Relaxed surfaces of Pd3Si2Ge (P21/c)

Miller indices refer to the conventional cell with roughly a = 9.3 Å, b = 5.6 Å, c = 7.1 Å, beta = 102.0°. A slab's termination, or an adsorbate's site, needn't be the most stable one. Unless it was free, the lattice is the bulk crystal's, which may come from another functional.

A (100) slab (8 Ge, 24 Pd and 16 Si atoms), relaxed in r2SCAN:
48
Lattice="5.6344 0 0 0 7.092 0 0 0 31.523" pbc="T T F"
Ge 3.787 1.197 7.255
Ge 4.665 4.743 7.255
Pd 2.803 3.335 8.277
Pd 0.014 6.881 8.277
Pd 5.582 2.62 8.544
Pd 2.869 6.166 8.544
Si 1.825 1.197 9.061
Si 0.992 4.743 9.061
Si 3.838 2.612 10.278
Si 4.614 6.158 10.278
Pd 0.02 1.18 11.09
Pd 2.797 4.726 11.09
Pd 2.824 0.557 11.324
Pd 5.627 4.103 11.324
Si 1.82 2.661 12.142
Si 0.997 6.207 12.142
Si 4.602 0.7 13.223
Si 3.849 4.246 13.223
Pd 0.009 2.806 13.94
Pd 2.808 6.352 13.94
Pd 2.861 2.186 14.31
Pd 5.59 5.732 14.31
Ge 1.029 0.745 15.228
Ge 1.788 4.291 15.228
Ge 4.606 2.459 16.295
Ge 3.846 6.005 16.295
Pd 2.773 1.019 17.213
Pd 0.044 4.565 17.213
Pd 5.625 0.399 17.583
Pd 2.826 3.945 17.583
Si 1.032 2.505 18.3
Si 1.785 6.051 18.3
Si 3.815 0.543 19.381
Si 4.637 4.089 19.381
Pd 2.81 2.648 20.199
Pd 0.007 6.194 20.199
Pd 5.614 2.025 20.433
Pd 2.837 5.571 20.433
Si 1.797 0.593 21.245
Si 1.02 4.139 21.245
Si 3.809 2.008 22.462
Si 4.643 5.554 22.462
Pd 0.052 0.585 22.979
Pd 2.765 4.131 22.979
Pd 5.62 3.415 23.246
Pd 2.832 6.961 23.246
Ge 1.848 2.007 24.268
Ge 0.969 5.553 24.268
